Relaxed point defects in Ga4Sb3As (I-42m)

Each is one defect in a periodic cell, named by the atoms that it adds and removes. Nearby atoms may have rearranged, and its site needn't be the most stable one. Unless it was free, the lattice is the bulk crystal's, which may come from another functional.

Ga in place of one As atom (As15Ga65Sb48, charge -2), relaxed in r2SCAN+rVV10:
128
Lattice="0 -11.9814 -11.9701 -11.9814 0 -11.9701 11.9814 0 -11.9701" pbc="T T T"
Ga 1.376 -10.605 -31.307
Sb -2.98 -9 -29.886
As 0.003 -6.01 -29.929
Ga -1.355 -10.622 -28.526
Ga 4.545 -10.562 -28.475
Ga 1.426 -7.438 -28.475
Sb -2.989 -11.954 -26.937
Sb -5.977 -8.984 -26.937
Sb -0.026 -8.991 -26.935
Sb 5.988 -8.992 -26.934
Sb -2.997 -6.007 -26.935
Sb 2.993 -5.992 -26.932
Ga -4.416 -10.433 -25.382
Ga 1.581 -10.407 -25.412
Ga 7.563 -10.404 -25.376
Ga -1.55 -7.567 -25.379
Ga 4.419 -7.564 -25.377
Ga 1.578 -4.418 -25.376
As -2.995 -8.989 -23.952
As 2.994 -8.99 -23.944
As 8.992 -8.991 -23.936
Sb -5.99 -5.992 -23.94
Sb 0.001 -5.99 -23.939
Sb 5.991 -5.991 -23.934
As 2.989 -2.988 -23.936
Sb 0 0 -23.927
Ga -7.57 -10.424 -22.501
Ga -1.573 -10.411 -22.507
Ga 4.421 -10.401 -22.499
Ga 10.406 -10.401 -22.465
Ga -4.409 -7.576 -22.495
Ga 1.582 -7.563 -22.499
Ga 7.57 -7.568 -22.494
Ga -1.56 -4.416 -22.503
Ga 4.412 -4.413 -22.495
Ga 1.577 -1.577 -22.464
Sb -11.94 -8.996 -20.95
Sb -5.998 -8.985 -20.952
Sb -0.001 -8.986 -20.951
Sb -8.982 -5.998 -20.95
Sb -2.999 -5.986 -20.953
Sb -5.983 -2.998 -20.95
Sb -0.041 -2.987 -20.952
Sb -2.983 -0.037 -20.953
Sb -8.998 -11.943 -20.95
Sb 6 -8.994 -20.942
Sb 2.988 -5.983 -20.942
Sb 8.995 -5.998 -20.941
Sb 5.982 -2.988 -20.942
Ga -4.58 -10.564 -19.396
Ga 1.428 -10.554 -19.395
Ga 7.453 -10.56 -19.401
Ga 10.564 -7.451 -19.4
Ga -7.41 -7.413 -19.376
Ga -1.42 -7.404 -19.397
Ga 4.572 -7.41 -19.405
Ga -4.573 -4.574 -19.378
Ga 7.409 -4.572 -19.404
Ga 1.418 -4.531 -19.401
Ga 4.529 -1.421 -19.4
Ga -1.379 -1.38 -19.342
Sb -8.979 -8.983 -17.984
Sb -2.999 -8.983 -17.958
As -5.991 -5.993 -17.951
As -0.003 -5.974 -17.962
As 5.99 -5.991 -17.961
Sb -8.981 -3 -17.957
Sb -3.003 -3.003 -17.987
As -5.972 0 -17.962
Ga -0.002 -0.004 -17.97
As 5.973 -0.001 -17.959
Sb 3 -8.981 -17.947
Sb 2.98 -2.982 -17.916
Sb 8.983 -3.002 -17.945
Ga 1.359 -1.358 -16.553
Ga -1.423 -10.561 -16.513
Ga 4.587 -10.566 -16.514
Ga -4.573 -7.408 -16.502
Ga 1.414 -7.395 -16.514
Ga 7.415 -7.416 -16.545
Ga -7.404 -4.574 -16.501
Ga 4.565 -4.568 -16.546
Ga 10.567 -4.59 -16.511
Ga -1.423 -4.543 -16.51
Ga -4.542 -1.421 -16.51
Ga 7.395 -1.418 -16.512
Sb 2.997 -11.98 -14.965
Sb 0 -8.986 -14.966
Sb -2.99 -5.988 -14.964
Sb 2.998 -5.98 -14.968
Sb -5.986 -2.987 -14.965
Sb 0.029 -2.995 -14.967
Sb 5.979 -3.002 -14.967
Sb 2.996 -0.033 -14.962
Sb 8.983 -0.002 -14.964
Ga 1.571 -10.411 -13.405
Ga -1.577 -7.563 -13.407
Ga 4.417 -7.566 -13.424
Ga -4.419 -4.419 -13.41
Ga 1.551 -4.42 -13.412
Ga 7.567 -4.419 -13.422
Ga -7.564 -1.577 -13.407
Ga -1.576 -1.58 -13.443
Ga 4.419 -1.56 -13.406
Ga 10.41 -1.571 -13.405
As 3 -8.983 -11.973
Sb 0 -5.994 -11.969
As -2.993 -2.993 -11.976
As 2.995 -3.001 -11.98
As 8.982 -3 -11.973
Sb -5.993 0 -11.969
Sb 0.002 -0.002 -11.988
Sb 5.994 -0.003 -11.969
Ga 1.561 -7.568 -10.531
Ga -1.581 -4.419 -10.53
Ga 4.41 -4.411 -10.522
Ga -4.42 -1.582 -10.53
Ga 1.574 -1.574 -10.536
Ga 7.57 -1.56 -10.53
Sb 0.001 -2.998 -8.98
Sb -2.997 -0.001 -8.981
Sb 2.997 0 -8.982
Ga 1.42 -4.579 -7.424
Ga -1.428 -1.429 -7.425
Ga 4.579 -1.419 -7.425
As 0 -0.001 -5.99
Ga 1.422 -1.422 -4.543
Sb -0.001 -2.998 -2.994
